Relaxed structures: Fm-3m LaS(100) on P21/c La2SiO5(010)

11 cells of LaS(100) on 3 of La2SiO5(010), with [01-3] along [100]; the film is strained by +2.0% and −4.1% in the plane and +0.6% along its normal. The learned potential PET-MAD placed the film on the substrate, for up to three pairs of terminations. DFT then relaxed up to 6 Å on each side of the interface, with the rest of the substrate held and the rest of the film rigid, and the same atoms of each slab alone.

The interface (104 La, 150 O, 44 S and 30 Si atoms), relaxed in r2SCAN+rVV10:
328
Lattice="-2.962 8.7938 0 -18.073 -8.7938 0 0 0 43.2" pbc="T T F"
O -18.354 -5.055 6.825
O -11.342 -5.055 6.825
O -7.292 3.738 6.825
O -18.255 -7.716 7.612
O -17.047 -0.986 7.622
O -10.035 -0.985 7.622
O -3.023 -0.986 7.622
O -14.206 1.078 7.612
O -7.194 1.078 7.612
La -19.175 -0.16 7.669
La -12.163 -0.16 7.669
La -5.152 -0.16 7.669
La -17.155 -3.314 7.872
La -10.143 -3.314 7.872
La -6.093 5.48 7.872
Si -18.453 -6.148 7.979
Si -14.403 2.646 7.979
Si -7.391 2.646 7.979
O -19.32 -2.496 8.057
O -12.309 -2.496 8.057
O -5.297 -2.496 8.057
O -14.807 -3.371 8.409
O -7.795 -3.371 8.409
O -3.746 5.423 8.409
O -12.781 -6.171 8.978
O -17.267 -5.662 9.037
O -8.732 2.623 8.978
O -1.72 2.622 8.978
O -13.217 3.132 9.037
O -6.206 3.132 9.037
Si -13.518 -2.683 9.127
Si -6.507 -2.683 9.127
Si -2.457 6.111 9.127
La -15.876 0.142 9.304
La -8.865 0.142 9.304
La -1.853 0.142 9.304
O -18.239 0.94 9.426
O -11.228 0.94 9.426
O -4.216 0.94 9.426
O -13.724 -1.091 9.539
O -6.712 -1.091 9.539
O -2.663 7.703 9.539
La -14.976 -5.401 9.818
La -10.927 3.392 9.818
La -3.915 3.392 9.818
O -13.166 -3.58 10.427
O -9.116 5.214 10.427
O -2.104 5.214 10.427
O -16.744 -3.54 10.463
O -9.732 -3.54 10.463
O -5.683 5.254 10.463
La -18.548 -5.396 11.185
La -11.536 -5.396 11.185
La -7.487 3.397 11.185
O -17.125 -1.027 11.322
O -10.114 -1.027 11.322
O -3.102 -1.027 11.322
O -14.689 0.999 11.346
O -7.677 0.999 11.346
O -0.666 0.999 11.346
La -19.46 0.075 11.369
La -12.448 0.075 11.369
La -5.437 0.075 11.369
Si -16.951 -2.59 11.743
Si -9.94 -2.59 11.743
Si -5.89 6.204 11.743
O -16.356 -6.223 11.797
O -12.306 2.571 11.797
O -5.294 2.571 11.797
O -13.881 -5.602 12.061
O -9.831 3.191 12.061
O -2.82 3.191 12.061
O -18.204 -3.204 12.601
O -11.192 -3.204 12.601
O -7.142 5.59 12.601
Si -15.158 -6.167 12.905
O -15.725 -2.575 12.851
O -8.713 -2.575 12.851
Si -11.109 2.626 12.905
Si -4.097 2.627 12.905
O -4.664 6.218 12.851
O -20.375 -0.994 13.269
O -13.364 -0.994 13.269
O -6.352 -0.994 13.269
La -15.629 -0.101 13.256
La -8.617 -0.101 13.256
La -1.605 -0.101 13.256
O -17.924 1.05 13.314
O -10.912 1.05 13.314
O -3.9 1.05 13.314
La -13.528 -3.422 13.475
La -9.478 5.372 13.475
La -2.466 5.372 13.475
O -18.902 -5.212 14.215
O -15.397 -5.212 14.176
O -11.891 -5.212 14.215
O -11.347 3.582 14.176
O -7.841 3.582 14.215
O -4.335 3.582 14.176
La -17.033 -3.422 14.917
La -10.022 -3.422 14.917
La -5.972 5.372 14.917
O -16.87 -0.994 15.123
O -9.858 -0.994 15.123
O -2.846 -0.994 15.123
La -19.135 -0.101 15.136
La -12.123 -0.101 15.136
La -5.111 -0.101 15.136
O -14.418 1.05 15.078
O -7.406 1.05 15.078
O -0.394 1.05 15.078
Si -18.664 -6.167 15.487
O -19.231 -2.575 15.541
O -12.219 -2.575 15.541
Si -14.614 2.627 15.487
Si -7.603 2.627 15.487
O -8.17 6.218 15.541
O -14.698 -3.204 15.79
O -7.686 -3.204 15.79
O -3.636 5.59 15.79
O -17.399 -5.59 16.352
O -13.349 3.204 16.352
O -6.337 3.204 16.352
O -12.866 -6.218 16.602
O -8.816 2.575 16.602
O -1.804 2.575 16.602
Si -13.432 -2.627 16.656
Si -6.421 -2.627 16.656
Si -2.371 6.167 16.656
La -15.924 0.101 17.006
La -8.912 0.101 17.006
La -1.901 0.101 17.006
O -18.189 0.994 17.02
O -11.177 0.994 17.02
O -4.165 0.994 17.02
O -20.641 -1.05 17.065
O -13.629 -1.05 17.065
O -6.617 -1.05 17.065
La -15.063 -5.372 17.226
La -11.013 3.422 17.226
La -4.002 3.422 17.226
O -13.194 -3.582 17.927
O -9.144 5.212 17.927
O -2.132 5.212 17.927
O -16.7 -3.582 17.966
O -9.688 -3.582 17.966
O -5.638 5.212 17.966
La -18.569 -5.372 18.668
La -11.557 -5.372 18.668
La -7.507 3.422 18.668
O -17.135 -1.05 18.828
O -10.123 -1.05 18.828
O -3.111 -1.05 18.828
La -19.43 0.101 18.887
La -12.418 0.101 18.887
La -5.406 0.101 18.887
O -14.683 0.994 18.874
O -7.671 0.994 18.874
O -0.659 0.994 18.874
Si -16.938 -2.627 19.237
Si -9.926 -2.627 19.237
Si -5.877 6.167 19.237
O -16.371 -6.218 19.291
O -12.322 2.575 19.291
O -5.31 2.575 19.291
O -13.893 -5.59 19.541
O -9.843 3.204 19.541
O -2.831 3.204 19.541
O -18.19 -3.3 20.108
O -11.214 -3.167 20.076
O -7.147 5.589 20.092
O -8.715 -2.588 20.341
O -4.667 6.23 20.341
Si -15.146 -6.174 20.4
O -15.761 -2.544 20.375
Si -11.099 2.595 20.405
Si -4.098 2.602 20.402
O -13.357 -1.011 20.799
O -6.341 -1.05 20.76
O -20.431 -0.87 20.776
La -15.581 -0.053 20.806
La -8.583 -0.081 20.774
La -1.623 -0.054 20.812
O -10.915 1.033 20.84
O -3.921 1.034 20.817
O -17.914 1.055 20.819
La -2.523 5.434 20.919
La -13.55 -3.402 20.951
La -9.488 5.36 20.967
O -11.831 -5.198 21.598
O -4.323 3.603 21.641
O -15.364 -5.213 21.67
O -11.299 3.54 21.701
O -7.7 3.463 21.65
La -10.075 -3.409 22.319
La -6.023 5.287 22.349
La -17.123 -3.308 22.382
O -14.221 1.122 22.526
O -1.548 3.648 22.498
O -9.841 -0.982 22.629
O -7.168 0.976 22.62
O -19.271 -2.343 22.747
O -2.807 -1.128 22.666
O -16.886 -0.857 22.737
La -5.073 -0.255 22.746
O -0.479 1.207 22.69
La -12.111 -0.176 22.809
La -19.217 0.094 22.751
Si -14.549 2.682 22.912
Si -7.444 2.579 22.993
O -8.269 6.008 23.104
O -14.854 -3.078 23.151
O -7.864 -3.05 23.229
O -12.314 -2.61 23.157
O -3.636 5.632 23.265
Si -18.688 -6.105 23.412
O -17.256 -5.402 23.649
O -8.816 2.351 23.85
O -15.892 2.5 23.814
O -6.204 3.267 23.825
O -13.343 3.387 23.773
O -3.778 1.153 23.946
Si -2.306 6.301 23.96
Si -13.651 -2.534 24.132
Si -6.558 -2.807 24.185
La -3.594 3.338 24.159
O -20.709 -0.96 24.33
La -10.997 3.026 24.324
La -14.985 -5.423 24.381
La -8.703 0.002 24.443
O -13.838 -0.97 24.496
La -1.872 -0.03 24.539
La -15.964 0.186 24.521
O -10.901 0.711 24.724
O -6.543 -1.29 24.818
O -18.156 1.095 24.776
O -1.395 2.339 24.831
O -19.757 -3.406 25.103
O -9.582 4.769 25.239
O -13.693 -3.577 25.356
S -17.132 -5.034 27.201
La -19.073 -2.715 27.242
S -16.651 -1.043 27.234
S -8.059 1.418 27.215
S -12.16 2.493 27.239
La -15.539 -7.542 27.338
S -8.727 -2.352 27.273
La -6.165 -0.996 27.338
S -3.783 0.588 27.257
S -13.224 -5.895 27.351
La -11.021 -4.082 27.363
S -20.881 -0.239 27.358
La -10.552 0.109 27.427
La -1.462 2.263 27.436
S -3.398 4.5 27.38
S -7.354 5.412 27.432
La -14.862 -3.364 27.509
La -5.743 2.967 27.477
La -9.727 4.001 27.519
S -12.625 -1.687 27.551
La -14.317 0.641 27.626
La -5.066 6.913 27.662
S -15.529 -7.386 30.31
La -13.221 -5.769 30.34
La -17.283 -4.992 30.285
S -10.913 -4.113 30.273
S -19.055 -2.594 30.27
La -8.585 -2.504 30.316
La -16.734 -0.981 30.302
S -6.235 -0.943 30.302
S -10.332 -0.121 30.344
La -3.883 0.626 30.287
La -8.006 1.462 30.285
La -12.107 2.279 30.288
S -5.653 3.025 30.342
S -14.971 -3.366 30.379
La -12.664 -1.71 30.423
La -20.819 -0.189 30.352
S -14.436 0.664 30.419
S -1.541 2.206 30.351
S -9.784 3.871 30.395
La -3.309 4.591 30.353
La -7.432 5.437 30.377
S -5.077 7.014 30.426
La -15.546 -7.35 33.281
S -13.217 -5.751 33.275
S -17.311 -4.952 33.275
La -10.887 -4.152 33.281
La -14.981 -3.353 33.281
La -19.074 -2.553 33.281
S -8.557 -2.553 33.275
S -12.651 -1.754 33.275
S -16.745 -0.954 33.275
La -6.227 -0.955 33.281
S -20.839 -0.155 33.275
La -10.321 -0.155 33.281
La -14.415 0.644 33.281
S -3.898 0.644 33.275
S -7.992 1.444 33.275
S -12.085 2.243 33.275
La -1.567 2.243 33.281
La -5.661 3.043 33.281
La -9.755 3.842 33.281
S -3.332 4.642 33.275
S -7.426 5.441 33.275
La -5.095 7.04 33.281
La -13.217 -5.748 36.094
La -17.311 -4.949 36.094
La -8.557 -2.55 36.094
La -12.651 -1.751 36.094
La -16.745 -0.952 36.094
La -20.838 -0.152 36.094
La -3.897 0.647 36.094
La -7.991 1.447 36.094
La -12.085 2.246 36.094
La -3.331 4.644 36.094
La -7.425 5.444 36.094
S -15.546 -7.348 36.35
S -10.886 -4.15 36.35
S -14.98 -3.351 36.35
S -19.074 -2.551 36.35
S -6.226 -0.952 36.35
S -10.32 -0.153 36.35
S -14.414 0.647 36.35
S -1.566 2.245 36.35
S -5.66 3.045 36.35
S -9.754 3.844 36.35
S -5.094 7.042 36.35

The strained slab of Fm-3m LaS(100) alone (44 La and 44 S atoms), relaxed in r2SCAN+rVV10:
88
Lattice="-2.962 8.7938 0 -18.073 -8.7938 0 0 0 22.4" pbc="T T F"
S -13.202 -5.739 6.67
S -17.296 -4.939 6.67
S -8.542 -2.541 6.67
S -12.636 -1.742 6.67
S -16.73 -0.942 6.67
S -20.824 -0.142 6.67
S -3.883 0.657 6.67
S -7.977 1.456 6.67
S -12.07 2.255 6.67
S -3.317 4.654 6.67
S -7.411 5.453 6.67
La -15.532 -7.338 6.927
La -10.872 -4.141 6.927
La -14.966 -3.34 6.927
La -19.06 -2.541 6.927
La -6.212 -0.943 6.927
La -10.307 -0.142 6.927
La -14.4 0.656 6.927
La -1.553 2.256 6.927
La -5.647 3.055 6.927
La -9.74 3.854 6.927
La -5.081 7.052 6.927
La -13.201 -5.742 9.707
La -17.296 -4.941 9.707
La -8.542 -2.544 9.707
La -12.636 -1.743 9.707
La -16.729 -0.945 9.707
La -20.823 -0.145 9.707
La -3.882 0.654 9.707
La -7.976 1.454 9.707
La -12.07 2.253 9.706
La -3.317 4.652 9.706
La -7.41 5.451 9.707
S -15.532 -7.34 9.756
S -10.872 -4.142 9.756
S -14.965 -3.343 9.756
S -19.059 -2.543 9.756
S -6.212 -0.944 9.756
S -10.305 -0.146 9.756
S -14.4 0.655 9.756
S -1.552 2.253 9.756
S -5.646 3.053 9.756
S -9.74 3.852 9.756
S -5.08 7.05 9.756
La -15.53 -7.344 12.664
S -13.2 -5.745 12.659
S -17.294 -4.945 12.659
La -10.87 -4.146 12.664
La -14.964 -3.347 12.664
La -19.058 -2.547 12.664
S -8.54 -2.547 12.659
S -12.634 -1.748 12.659
S -16.728 -0.948 12.659
La -6.21 -0.948 12.664
S -20.822 -0.149 12.659
La -10.304 -0.149 12.664
La -14.398 0.651 12.664
S -3.881 0.651 12.659
S -7.975 1.45 12.659
S -12.069 2.25 12.659
La -1.55 2.249 12.664
La -5.644 3.049 12.664
La -9.738 3.848 12.664
S -3.315 4.648 12.659
S -7.409 5.447 12.659
La -5.078 7.046 12.664
La -13.2 -5.742 15.478
La -17.294 -4.943 15.478
La -8.54 -2.544 15.478
La -12.634 -1.745 15.478
La -16.728 -0.945 15.478
La -20.822 -0.146 15.478
La -3.88 0.653 15.478
La -7.974 1.453 15.478
La -12.068 2.252 15.478
La -3.314 4.651 15.478
La -7.408 5.45 15.478
S -15.529 -7.342 15.734
S -10.869 -4.144 15.734
S -14.963 -3.344 15.734
S -19.057 -2.545 15.734
S -6.209 -0.946 15.734
S -10.303 -0.147 15.734
S -14.397 0.653 15.734
S -1.549 2.252 15.734
S -5.643 3.051 15.734
S -9.737 3.851 15.734
S -5.077 7.048 15.734
